Relaxed structures from a DFT study of Pb on Mg's site in MgO (Fm-3m)

They can include metastable forms and reference structures, such as a clean host or a free molecule. Learned potentials proposed many of the starting structures, and made any amorphous part.

A periodic cell (Mg79O80Pb, charge +2), relaxed in HSE06:
160
Lattice="4.2019 8.4039 -8.4039 8.4039 8.4039 4.2019 8.4039 -8.4039 4.2019" pbc="T T T"
Mg 6.303 8.332 -6.373
O 8.405 4.201 -6.301
Mg 4.198 6.288 -6.309
O 6.304 6.296 -6.3
O 8.39 8.417 -6.288
O 8.404 2.101 -4.201
Mg 10.491 2.101 -4.214
Mg 4.2 4.192 -4.202
O 6.303 4.193 -4.202
Mg 8.405 4.192 -4.201
O 10.509 4.2 -4.197
Mg 6.302 6.238 -4.202
O 4.204 6.296 -4.204
O 8.401 6.296 -4.2
Mg 10.519 6.289 -4.201
Mg 8.474 8.332 -4.201
O 6.302 8.375 -4.202
O 10.511 8.406 -4.2
O 8.431 10.505 -4.201
Mg 10.566 10.505 -4.199
O 10.511 12.603 -4.2
Mg 12.536 2.101 -2.171
Mg 14.707 4.274 -2.171
Mg 6.302 0.01 -2.099
O 8.401 0.001 -2.1
Mg 10.49 -0.005 -2.107
O 12.62 0.013 -2.087
O 2.1 2.101 -2.109
Mg 4.208 2.101 -2.11
O 6.301 2.101 -2.1
Mg 8.395 2.101 -2.108
O 10.5 2.101 -2.097
O 14.707 2.101 -2.128
O 4.2 4.201 -2.103
Mg 6.302 4.192 -2.099
O 8.401 4.201 -2.1
Mg 10.49 4.207 -2.107
O 12.62 4.189 -2.087
O 16.794 4.189 -2.087
O 6.301 6.296 -2.104
Mg 8.407 6.288 -2.095
O 10.504 6.303 -2.101
Mg 12.602 6.318 -2.107
O 14.708 6.31 -2.098
O 8.389 8.417 -2.114
Mg 10.519 8.399 -2.095
O 12.608 8.405 -2.102
Mg 14.707 8.414 -2.103
O 16.809 8.405 -2.099
O 10.509 10.505 -2.105
Mg 12.614 10.505 -2.094
O 14.708 10.505 -2.102
Mg 16.801 10.505 -2.092
Mg 10.519 12.61 -2.095
O 12.608 12.604 -2.102
Mg 14.707 12.596 -2.103
Mg 6.302 8.332 -2.03
Mg 8.473 10.505 -2.03
Mg 2.103 2.101 -0.062
Mg 6.302 -2.087 0.014
O 8.398 -2.104 -0.002
Mg 10.49 -2.115 -0.001
Mg 12.535 -0.072 -0.001
O 2.102 0.003 -0.006
Mg 4.208 -0.005 -0.014
O 6.298 0.003 0.005
Mg 8.395 -0.004 0
O 10.498 0.003 -0.002
O 4.198 2.101 -0.005
Mg 6.314 2.101 -0.013
O 8.395 2.101 0
Mg 10.443 2.101 -0.003
O 12.578 2.101 -0.001
Pb 14.706 2.101 0
Mg 4.208 4.207 -0.014
O 6.298 4.2 0.005
Mg 8.395 4.206 0
O 10.498 4.199 -0.002
O 14.706 4.23 0
Mg 12.535 4.274 -0.001
Mg 16.878 4.274 0.001
Mg 6.302 6.289 0.014
O 8.398 6.306 -0.002
Mg 10.49 6.317 -0.001
O 12.608 6.31 -0.002
O 16.805 6.31 0.002
Mg 18.923 6.317 0.001
Mg 14.706 6.367 0
Mg 8.407 8.398 0.014
O 10.5 8.406 -0.005
Mg 12.603 8.414 0
O 14.706 8.413 0
Mg 16.809 8.414 0.001
O 18.913 8.406 0.005
Mg 10.518 10.505 0.012
O 12.605 10.505 -0.001
Mg 14.706 10.505 0
Mg 4.272 2.101 2.031
Mg 6.302 -4.198 2.109
O 8.403 -4.201 2.101
Mg 10.505 -4.198 2.093
Mg 4.207 -2.116 2.098
O 6.3 -2.098 2.106
Mg 8.404 -2.101 2.101
O 10.507 -2.098 2.096
Mg 12.6 -2.116 2.104
Mg 6.316 -0.005 2.098
O 8.404 -0.001 2.101
Mg 10.491 -0.005 2.104
O 12.619 0.013 2.087
O 6.307 2.101 2.107
Mg 8.403 2.101 2.101
O 10.5 2.101 2.095
O 14.706 2.101 2.129
Mg 6.316 4.207 2.098
O 8.403 4.203 2.101
Mg 10.49 4.207 2.104
O 12.619 4.189 2.087
O 16.793 4.189 2.087
O 6.3 6.3 2.106
Mg 8.403 6.303 2.101
O 10.507 6.3 2.096
Mg 12.6 6.318 2.104
O 14.705 6.31 2.098
Mg 16.811 6.318 2.107
O 18.908 6.303 2.101
O 8.403 8.403 2.101
Mg 10.505 8.4 2.093
O 12.604 8.405 2.099
Mg 12.535 2.101 2.171
Mg 14.706 4.274 2.171
O 8.41 -6.303 4.197
Mg 8.4 -4.196 4.188
O 10.506 -4.204 4.196
O 8.409 -2.104 4.204
Mg 10.505 -2.087 4.188
O 12.605 -2.101 4.202
Mg 8.412 -0.004 4.202
O 10.509 0.003 4.197
Mg 12.599 -0.005 4.216
O 14.705 0.003 4.208
O 8.412 2.101 4.202
Mg 10.493 2.101 4.215
O 12.609 2.101 4.207
O 16.801 2.101 4.207
Mg 8.412 4.206 4.202
O 10.509 4.2 4.197
Mg 12.599 4.207 4.216
O 14.705 4.199 4.208
Mg 16.81 4.207 4.216
O 18.904 4.199 4.197
O 8.409 6.306 4.204
Mg 10.505 6.289 4.188
O 12.605 6.303 4.202
Mg 8.4 8.398 4.188
Mg 14.704 2.101 4.264
Mg 12.611 -2.086 6.299
Mg 14.706 -0.004 6.311
O 14.706 2.101 6.311
Mg 16.807 2.101 6.303

A periodic cell (Mg79O80Pb, charge +1, net moment 1 μB), relaxed in HSE06:
160
Lattice="4.2019 8.4039 -8.4039 8.4039 8.4039 4.2019 8.4039 -8.4039 4.2019" pbc="T T T"
Mg 4.201 6.309 -6.296
O 6.302 6.305 -6.303
Mg 6.302 8.404 -6.303
Mg 8.391 10.502 -6.302
Mg 8.407 4.202 -4.263
Mg 12.604 0.012 -4.188
O 8.406 2.091 -4.218
Mg 10.509 2.098 -4.213
O 12.603 2.103 -4.197
Mg 4.191 4.202 -4.214
O 6.296 4.202 -4.218
O 10.516 4.202 -4.217
O 4.207 6.301 -4.2
Mg 6.302 6.306 -4.214
O 8.406 6.313 -4.218
Mg 10.509 6.306 -4.213
O 12.603 6.301 -4.197
O 6.307 8.4 -4.201
Mg 8.405 8.416 -4.215
O 10.504 8.404 -4.202
Mg 12.604 8.392 -4.188
O 8.405 10.507 -4.207
Mg 10.5 10.502 -4.19
O 12.603 10.495 -4.185
O 10.493 12.606 -4.187
O 12.603 14.717 -4.185
Mg 12.602 12.606 -4.14
Mg 8.404 2.041 -2.16
Mg 6.245 4.202 -2.16
O 8.405 4.202 -2.238
Mg 10.564 4.202 -2.158
Mg 8.404 6.363 -2.16
O 8.405 -0.017 -2.111
Mg 10.508 -0.013 -2.103
O 12.604 0.004 -2.096
O 2.098 2.103 -2.101
Mg 4.19 2.098 -2.105
O 6.311 2.108 -2.093
O 10.497 2.108 -2.092
Mg 12.618 2.098 -2.101
O 14.706 2.099 -2.101
O 4.186 4.202 -2.112
O 12.621 4.202 -2.107
Mg 14.706 4.202 -2.101
O 16.791 4.202 -2.094
O 6.311 6.296 -2.093
O 10.497 6.296 -2.092
Mg 12.618 6.306 -2.101
O 14.706 6.305 -2.101
Mg 16.795 6.306 -2.101
O 8.405 8.421 -2.111
Mg 10.508 8.416 -2.103
O 12.604 8.4 -2.096
Mg 14.706 8.404 -2.101
Mg 8.403 10.513 -2.105
O 10.504 10.507 -2.098
Mg 12.605 10.499 -2.094
O 14.706 10.503 -2.101
Mg 10.495 12.606 -2.094
O 12.602 12.606 -2.094
Mg 14.706 12.606 -2.101
Mg 6.298 -2.109 0
O 8.403 -2.112 0
Mg 10.509 -2.109 0
Mg 8.403 -0.064 0
O 2.096 -0.004 -0.001
Mg 4.188 -0.012 -0.001
O 6.292 -0.017 -0.001
O 10.515 -0.017 0.001
Mg 12.619 -0.012 0.001
Mg 6.244 2.041 -0.001
O 8.403 1.963 0
Mg 10.563 2.041 0.001
Mg 2.093 2.095 0
O 4.185 2.091 -0.002
O 12.622 2.091 0.003
Mg 14.713 2.095 0.001
Mg 4.14 4.202 -0.004
O 6.165 4.202 -0.001
Pb 8.403 4.202 0
O 10.641 4.202 0.001
Mg 12.667 4.202 0.004
O 14.713 4.202 0.003
Mg 16.795 4.202 0.011
O 12.622 6.313 0.003
Mg 14.713 6.309 0.001
O 16.809 6.301 -0.005
Mg 18.904 6.306 0.012
Mg 6.244 6.363 -0.001
O 8.403 6.441 0
Mg 10.563 6.363 0.001
O 10.515 8.421 0.001
Mg 12.619 8.416 0.001
O 14.711 8.407 0.001
Mg 16.808 8.392 -0.013
O 18.908 8.404 0
Mg 8.403 8.468 0
Mg 10.509 10.513 0
O 12.61 10.507 0.002
Mg 14.706 10.502 -0.012
O 10.503 12.606 -0.003
Mg 6.311 -4.202 2.095
O 8.406 -4.202 2.1
Mg 10.498 -4.202 2.092
Mg 4.202 -2.095 2.094
O 6.302 -2.103 2.099
Mg 8.404 -2.109 2.106
O 10.502 -2.103 2.101
Mg 12.594 -2.098 2.097
O 4.202 0.004 2.097
Mg 6.299 -0.013 2.103
O 8.402 -0.017 2.112
Mg 10.506 -0.013 2.105
O 12.605 0 2.101
Mg 14.705 0.013 2.098
O 6.31 2.108 2.092
O 10.495 2.108 2.093
Mg 12.617 2.098 2.106
O 14.709 2.103 2.101
O 12.62 4.202 2.113
Mg 14.713 4.202 2.11
O 16.804 4.202 2.103
O 6.31 6.296 2.092
O 10.495 6.296 2.093
Mg 12.617 6.306 2.106
O 14.709 6.301 2.101
Mg 16.807 6.294 2.097
O 18.908 6.301 2.104
O 8.402 8.421 2.111
Mg 10.506 8.416 2.105
O 12.605 8.404 2.101
Mg 14.705 8.391 2.098
Mg 8.402 2.041 2.16
Mg 6.243 4.202 2.159
O 8.402 4.202 2.238
Mg 10.562 4.202 2.161
Mg 8.402 6.363 2.16
Mg 8.415 -4.202 4.192
O 10.497 -4.202 4.199
Mg 10.497 -2.095 4.202
O 12.589 -2.091 4.2
O 10.5 0.004 4.201
Mg 12.592 0.012 4.201
O 14.696 0.017 4.201
Mg 10.505 2.098 4.214
O 12.6 2.103 4.2
Mg 14.702 2.109 4.202
O 16.807 2.112 4.202
O 10.511 4.202 4.218
Mg 12.616 4.202 4.214
O 14.708 4.202 4.205
Mg 16.807 4.202 4.202
Mg 10.505 6.306 4.214
O 12.6 6.301 4.2
O 12.606 -0.004 6.299
Mg 14.703 0.013 6.305
Mg 12.606 2.095 6.296
O 14.706 2.103 6.301
Mg 16.807 2.109 6.307
O 12.608 4.202 6.296

A periodic cell (Mg79O80Pb), relaxed in HSE06:
160
Lattice="4.2019 8.4039 -8.4039 8.4039 8.4039 4.2019 8.4039 -8.4039 4.2019" pbc="T T T"
Mg 4.201 6.313 -6.294
O 6.303 6.306 -6.302
Mg 6.303 8.404 -6.302
Mg 8.394 10.505 -6.306
Mg 8.409 4.202 -4.276
Mg 12.603 0.01 -4.189
O 8.407 2.078 -4.23
Mg 10.506 2.1 -4.21
O 12.605 2.103 -4.195
Mg 4.195 4.202 -4.212
O 6.285 4.202 -4.229
O 10.531 4.202 -4.228
O 4.208 6.3 -4.201
Mg 6.307 6.303 -4.211
O 8.407 6.325 -4.23
Mg 10.506 6.303 -4.21
O 12.606 6.3 -4.195
O 6.307 8.399 -4.202
Mg 8.406 8.414 -4.214
O 10.505 8.404 -4.201
Mg 12.603 8.393 -4.189
O 8.404 10.507 -4.208
Mg 10.503 10.504 -4.193
O 12.602 10.482 -4.173
O 10.478 12.606 -4.175
O 12.602 14.729 -4.173
Mg 12.6 12.606 -4.126
O 8.406 4.202 -2.327
O 8.405 -0.029 -2.123
Mg 10.505 -0.01 -2.1
O 12.606 0.005 -2.096
O 2.097 2.104 -2.101
Mg 4.193 2.1 -2.102
O 6.307 2.103 -2.098
Mg 8.405 2.055 -2.145
O 10.502 2.103 -2.096
Mg 12.615 2.101 -2.096
O 14.707 2.098 -2.101
O 4.176 4.202 -2.127
Mg 6.26 4.202 -2.145
Mg 10.55 4.202 -2.143
O 12.633 4.202 -2.118
Mg 14.707 4.202 -2.1
O 16.78 4.202 -2.083
O 6.307 6.3 -2.098
Mg 8.405 6.348 -2.145
O 10.502 6.3 -2.096
Mg 12.615 6.303 -2.097
O 14.707 6.306 -2.1
Mg 16.798 6.303 -2.104
O 8.405 8.433 -2.123
Mg 10.505 8.414 -2.1
O 12.606 8.399 -2.096
Mg 14.707 8.404 -2.101
Mg 8.404 10.513 -2.109
O 10.504 10.508 -2.097
Mg 12.605 10.495 -2.093
O 14.707 10.502 -2.1
Mg 10.493 12.606 -2.095
O 12.599 12.606 -2.09
Mg 14.707 12.606 -2.1
Mg 6.294 -2.109 0.001
O 8.404 -2.118 0.001
Mg 10.513 -2.109 0
Mg 8.404 -0.078 0
O 2.096 -0.005 0.001
Mg 4.189 -0.01 -0.002
O 6.28 -0.029 -0.001
O 10.528 -0.029 0.002
Mg 12.618 -0.01 0.003
O 8.404 1.873 0
Mg 2.093 2.091 0
O 4.174 2.078 -0.003
Mg 6.259 2.056 -0.001
Mg 10.549 2.055 0.002
O 12.634 2.078 0.004
Mg 14.715 2.091 0.001
Mg 4.127 4.202 -0.005
O 6.076 4.202 -0.001
Pb 8.404 4.202 0
O 10.731 4.202 0.002
Mg 12.681 4.202 0.006
O 14.717 4.202 0.007
Mg 16.797 4.202 0.007
Mg 6.259 6.348 -0.001
Mg 10.549 6.348 0.002
O 12.634 6.326 0.004
Mg 14.715 6.313 0.001
O 16.808 6.3 -0.006
Mg 18.907 6.303 0.009
O 8.404 6.531 0
O 10.528 8.433 0.002
Mg 12.618 8.414 0.003
O 14.711 8.409 0
Mg 16.81 8.393 -0.012
O 18.909 8.404 0
Mg 8.404 8.481 0
Mg 10.513 10.513 0
O 12.612 10.507 0.001
Mg 14.711 10.505 -0.009
Mg 6.314 -4.202 2.096
O 8.41 -4.202 2.098
Mg 10.499 -4.202 2.09
Mg 4.202 -2.091 2.094
O 6.304 -2.105 2.098
Mg 8.404 -2.109 2.11
O 10.501 -2.105 2.101
Mg 12.597 -2.1 2.1
O 4.201 0.005 2.097
Mg 6.302 -0.01 2.1
O 8.403 -0.029 2.124
Mg 10.504 -0.01 2.102
O 12.606 0 2.101
Mg 14.708 0.01 2.101
O 6.305 2.103 2.097
Mg 8.402 2.056 2.146
O 10.5 2.103 2.099
Mg 12.614 2.1 2.103
O 14.71 2.104 2.102
Mg 6.258 4.202 2.144
Mg 10.547 4.202 2.147
O 12.632 4.202 2.128
Mg 14.712 4.202 2.113
O 16.801 4.202 2.105
O 6.305 6.3 2.097
Mg 8.402 6.348 2.146
O 10.5 6.3 2.099
Mg 12.614 6.303 2.103
O 14.71 6.299 2.102
Mg 16.807 6.295 2.093
O 18.908 6.299 2.105
O 8.403 8.433 2.124
Mg 10.504 8.414 2.102
O 12.606 8.404 2.101
Mg 14.708 8.394 2.101
O 8.402 4.202 2.329
Mg 8.414 -4.202 4.196
O 10.495 -4.202 4.196
Mg 10.497 -2.091 4.202
O 12.577 -2.078 4.199
O 10.5 0.005 4.203
Mg 12.593 0.01 4.2
O 14.684 0.029 4.201
Mg 10.501 2.101 4.212
O 12.599 2.103 4.202
Mg 14.698 2.109 4.203
O 16.808 2.117 4.202
O 10.523 4.202 4.23
Mg 12.612 4.202 4.213
O 14.71 4.202 4.209
Mg 16.808 4.202 4.202
O 18.905 4.202 4.196
Mg 10.501 6.303 4.212
O 12.599 6.3 4.202
O 12.605 -0.005 6.299
Mg 14.706 0.01 6.302
Mg 12.606 2.091 6.295
O 14.708 2.104 6.3
Mg 16.808 2.109 6.312
O 12.612 4.202 6.293

A periodic cell (Mg79O80Pb, charge +2), relaxed in DD-r2SCAN (33.3% exact exchange):
160
Lattice="4.1658 8.3316 -8.3316 8.3316 8.3316 4.1658 8.3316 -8.3316 4.1658" pbc="T T T"
Mg 4.162 6.233 -6.254
Mg 6.249 8.26 -6.318
O 8.332 4.164 -6.246
O 6.25 6.242 -6.246
O 8.317 8.344 -6.233
O 8.332 2.083 -4.164
Mg 10.4 2.083 -4.177
Mg 4.164 4.156 -4.166
O 6.248 4.157 -4.165
Mg 8.332 4.156 -4.165
O 10.419 4.163 -4.16
O 4.168 6.242 -4.167
Mg 6.248 6.188 -4.165
O 8.328 6.242 -4.164
Mg 10.428 6.235 -4.165
O 6.248 8.305 -4.165
Mg 8.401 8.26 -4.164
O 10.42 8.334 -4.164
O 8.356 10.414 -4.164
Mg 10.472 10.414 -4.163
O 10.42 12.495 -4.164
Mg 12.427 2.083 -2.152
Mg 14.58 4.237 -2.152
Mg 6.247 0.01 -2.081
O 8.329 0.001 -2.081
Mg 10.399 -0.005 -2.088
O 12.511 0.013 -2.068
O 2.082 2.083 -2.09
Mg 4.171 2.083 -2.091
O 6.247 2.083 -2.082
Mg 8.322 2.083 -2.089
O 10.409 2.083 -2.079
O 14.58 2.083 -2.108
O 4.164 4.164 -2.084
Mg 6.247 4.156 -2.081
O 8.329 4.164 -2.081
Mg 10.399 4.17 -2.088
O 12.511 4.153 -2.068
O 16.649 4.153 -2.068
O 6.246 6.242 -2.085
Mg 8.334 6.233 -2.076
O 10.414 6.249 -2.082
Mg 12.493 6.264 -2.088
O 14.581 6.255 -2.08
O 8.316 8.344 -2.096
Mg 10.428 8.327 -2.076
O 12.499 8.333 -2.084
Mg 14.58 8.342 -2.084
O 16.664 8.333 -2.08
O 10.419 10.414 -2.086
Mg 12.505 10.414 -2.076
O 14.581 10.414 -2.083
Mg 16.656 10.414 -2.074
Mg 10.428 12.502 -2.076
O 12.499 12.496 -2.084
Mg 14.58 12.487 -2.084
Mg 6.247 8.26 -2.012
Mg 8.4 10.414 -2.012
Mg 2.085 2.083 -0.058
Mg 6.247 -2.07 0.015
O 8.326 -2.086 -0.002
Mg 10.4 -2.097 0
Mg 12.427 -0.071 0
O 2.084 0.002 -0.006
Mg 4.171 -0.005 -0.014
O 6.243 0.002 0.005
Mg 8.323 -0.003 0
O 10.407 0.002 -0.001
O 4.161 2.083 -0.004
Mg 6.259 2.083 -0.013
O 8.323 2.083 0.001
Mg 10.355 2.083 -0.002
O 12.471 2.083 0
Pb 14.58 2.083 0.001
Mg 4.171 4.17 -0.014
O 6.243 4.163 0.005
Mg 8.323 4.169 0
O 10.407 4.163 -0.001
Mg 12.427 4.237 0
O 14.58 4.192 0.001
Mg 16.733 4.237 0.001
Mg 6.247 6.235 0.015
O 8.326 6.251 -0.002
Mg 10.4 6.262 0
O 12.499 6.255 -0.001
Mg 14.58 6.31 0.001
O 16.66 6.255 0.002
Mg 18.759 6.262 0.001
Mg 8.334 8.326 0.015
O 10.409 8.334 -0.004
Mg 12.495 8.342 0
O 14.58 8.34 0.001
Mg 16.664 8.342 0.001
O 18.75 8.334 0.005
Mg 10.427 10.414 0.012
O 12.496 10.414 -0.001
Mg 14.58 10.414 0.001
Mg 4.235 2.083 2.014
Mg 6.248 -4.163 2.092
O 8.331 -4.165 2.083
Mg 10.414 -4.163 2.075
Mg 4.171 -2.098 2.08
O 6.246 -2.08 2.089
Mg 8.331 -2.083 2.083
O 10.416 -2.08 2.078
Mg 12.491 -2.098 2.087
Mg 6.262 -0.005 2.08
O 8.331 -0.001 2.083
Mg 10.4 -0.005 2.087
O 12.511 0.013 2.069
O 6.253 2.083 2.089
Mg 8.331 2.083 2.083
O 10.409 2.083 2.078
O 14.579 2.083 2.109
Mg 6.262 4.171 2.08
O 8.331 4.166 2.083
Mg 10.4 4.171 2.087
O 12.511 4.153 2.069
O 16.648 4.153 2.07
O 6.246 6.246 2.089
Mg 8.331 6.249 2.083
O 10.416 6.246 2.078
O 18.745 6.249 2.083
Mg 12.491 6.264 2.087
O 14.578 6.255 2.081
Mg 16.666 6.264 2.089
O 8.331 8.331 2.083
Mg 10.414 8.328 2.075
O 12.495 8.333 2.081
Mg 12.426 2.083 2.153
Mg 14.579 4.237 2.154
O 8.337 -6.249 4.162
Mg 8.328 -4.161 4.152
O 10.415 -4.168 4.16
O 8.336 -2.086 4.169
Mg 10.414 -2.07 4.152
O 12.497 -2.083 4.166
Mg 8.339 -0.003 4.167
O 10.419 0.002 4.162
Mg 12.491 -0.005 4.181
O 14.578 0.002 4.173
O 8.339 2.083 4.166
Mg 10.402 2.083 4.18
O 12.5 2.083 4.171
Mg 14.577 2.083 4.225
O 16.656 2.083 4.171
Mg 8.339 4.169 4.167
O 10.419 4.163 4.162
Mg 12.491 4.17 4.181
O 14.578 4.163 4.173
Mg 16.666 4.171 4.18
O 18.741 4.163 4.161
Mg 10.414 6.235 4.152
O 12.497 6.249 4.166
O 8.336 6.251 4.169
Mg 8.328 8.326 4.152
Mg 12.503 -2.068 6.246
Mg 16.662 2.083 6.249
Mg 14.579 -0.003 6.257
O 14.58 2.083 6.257

A periodic cell (Mg79O80Pb, charge +1, net moment 1 μB), relaxed in DD-r2SCAN (33.3% exact exchange):
160
Lattice="4.1658 8.3316 -8.3316 8.3316 8.3316 4.1658 8.3316 -8.3316 4.1658" pbc="T T T"
Mg 4.165 6.254 -6.241
O 6.248 6.25 -6.248
Mg 6.248 8.331 -6.248
Mg 8.319 10.411 -6.248
Mg 12.496 0.012 -4.152
O 8.333 2.072 -4.182
Mg 10.418 2.08 -4.177
O 12.494 2.085 -4.16
Mg 4.155 4.166 -4.177
O 6.242 4.166 -4.181
Mg 8.335 4.166 -4.225
O 10.425 4.166 -4.181
O 4.17 6.246 -4.163
O 12.494 6.246 -4.16
Mg 6.248 6.252 -4.177
O 8.333 6.259 -4.182
Mg 10.418 6.251 -4.177
O 6.253 8.328 -4.164
Mg 8.332 8.344 -4.179
O 10.414 8.331 -4.165
Mg 12.496 8.319 -4.152
O 8.333 10.417 -4.17
Mg 10.41 10.412 -4.154
O 10.402 12.497 -4.15
O 12.494 10.404 -4.148
Mg 12.493 12.497 -4.105
O 12.494 14.591 -4.149
O 8.332 4.166 -2.218
O 8.332 -0.018 -2.093
Mg 10.417 -0.013 -2.084
O 12.496 0.003 -2.078
Mg 8.332 2.023 -2.141
O 2.08 2.085 -2.082
Mg 4.153 2.08 -2.087
O 6.257 2.09 -2.075
O 10.406 2.09 -2.073
Mg 12.509 2.08 -2.083
O 14.58 2.081 -2.082
O 4.15 4.166 -2.094
Mg 6.19 4.166 -2.142
Mg 10.473 4.166 -2.14
O 12.513 4.166 -2.089
Mg 14.58 4.166 -2.082
O 16.647 4.166 -2.076
O 6.257 6.241 -2.075
O 10.406 6.241 -2.073
Mg 8.332 6.308 -2.141
Mg 12.509 6.252 -2.083
O 14.58 6.25 -2.082
Mg 16.65 6.252 -2.082
O 8.332 8.349 -2.093
Mg 10.417 8.344 -2.084
O 12.496 8.328 -2.078
Mg 14.58 8.331 -2.082
Mg 8.331 10.423 -2.087
O 10.414 10.417 -2.08
Mg 12.496 10.409 -2.075
O 14.58 10.413 -2.082
Mg 10.405 12.497 -2.076
O 12.494 12.497 -2.075
Mg 14.58 12.497 -2.082
Mg 6.244 -2.092 0
O 8.331 -2.094 0
Mg 10.418 -2.092 0.001
Mg 8.331 -0.063 0
O 2.078 -0.004 0
Mg 4.152 -0.012 -0.001
O 6.238 -0.018 -0.001
O 10.424 -0.018 0.002
Mg 12.51 -0.012 0.002
O 8.331 1.946 0
Mg 6.189 2.023 -0.001
Mg 10.473 2.023 0.001
Mg 2.075 2.077 0
O 4.148 2.072 -0.002
O 12.514 2.072 0.003
Mg 14.587 2.077 0.001
Mg 4.105 4.166 -0.003
O 6.112 4.166 -0.001
Pb 8.331 4.166 0
O 10.55 4.166 0.002
Mg 12.557 4.166 0.004
O 14.587 4.166 0.003
Mg 16.651 4.166 0.011
O 16.665 6.246 -0.005
Mg 6.189 6.308 -0.001
Mg 10.473 6.308 0.001
O 12.514 6.259 0.003
Mg 14.587 6.254 0.001
Mg 18.741 6.251 0.012
O 8.331 6.386 0
O 10.424 8.349 0.002
Mg 12.51 8.344 0.002
O 14.584 8.335 0.001
Mg 16.664 8.319 -0.013
O 18.745 8.332 0
Mg 8.331 8.394 0
Mg 10.418 10.423 0.001
O 12.502 10.417 0.003
Mg 14.579 10.411 -0.012
Mg 6.256 -4.166 2.077
O 8.333 -4.166 2.082
Mg 10.407 -4.166 2.075
Mg 4.166 -2.077 2.076
O 6.248 -2.085 2.081
Mg 8.331 -2.092 2.088
O 10.411 -2.085 2.084
Mg 12.485 -2.08 2.079
O 4.166 0.003 2.079
Mg 6.244 -0.013 2.085
O 8.33 -0.018 2.094
Mg 10.415 -0.013 2.087
O 12.497 0 2.083
Mg 14.578 0.013 2.08
Mg 8.33 2.023 2.142
O 6.256 2.09 2.074
O 10.405 2.09 2.076
Mg 12.508 2.08 2.088
O 14.582 2.085 2.083
Mg 6.189 4.166 2.141
Mg 10.471 4.166 2.143
O 12.512 4.166 2.095
Mg 14.586 4.166 2.092
O 16.66 4.166 2.085
O 6.256 6.241 2.074
O 10.405 6.241 2.076
O 14.582 6.246 2.083
Mg 16.663 6.24 2.079
O 18.746 6.246 2.086
Mg 8.33 6.308 2.142
Mg 12.508 6.251 2.088
O 8.33 8.349 2.094
Mg 10.415 8.344 2.087
O 12.497 8.331 2.083
Mg 14.578 8.319 2.08
O 8.33 4.166 2.219
Mg 8.342 -4.166 4.156
O 10.406 -4.166 4.163
Mg 10.407 -2.077 4.166
O 12.48 -2.073 4.164
O 10.409 0.003 4.165
Mg 12.483 0.012 4.165
O 14.569 0.017 4.165
Mg 10.414 2.08 4.178
O 12.492 2.085 4.164
Mg 14.575 2.091 4.166
O 16.662 2.094 4.166
O 10.42 4.166 4.182
Mg 12.507 4.166 4.178
O 14.581 4.166 4.169
Mg 16.663 4.166 4.166
O 18.744 4.166 4.164
O 12.492 6.246 4.164
Mg 10.414 6.252 4.178
O 12.498 -0.004 6.245
Mg 12.497 2.077 6.242
O 14.579 2.085 6.246
O 12.5 4.166 6.242
Mg 14.576 0.013 6.251
Mg 16.662 2.091 6.253
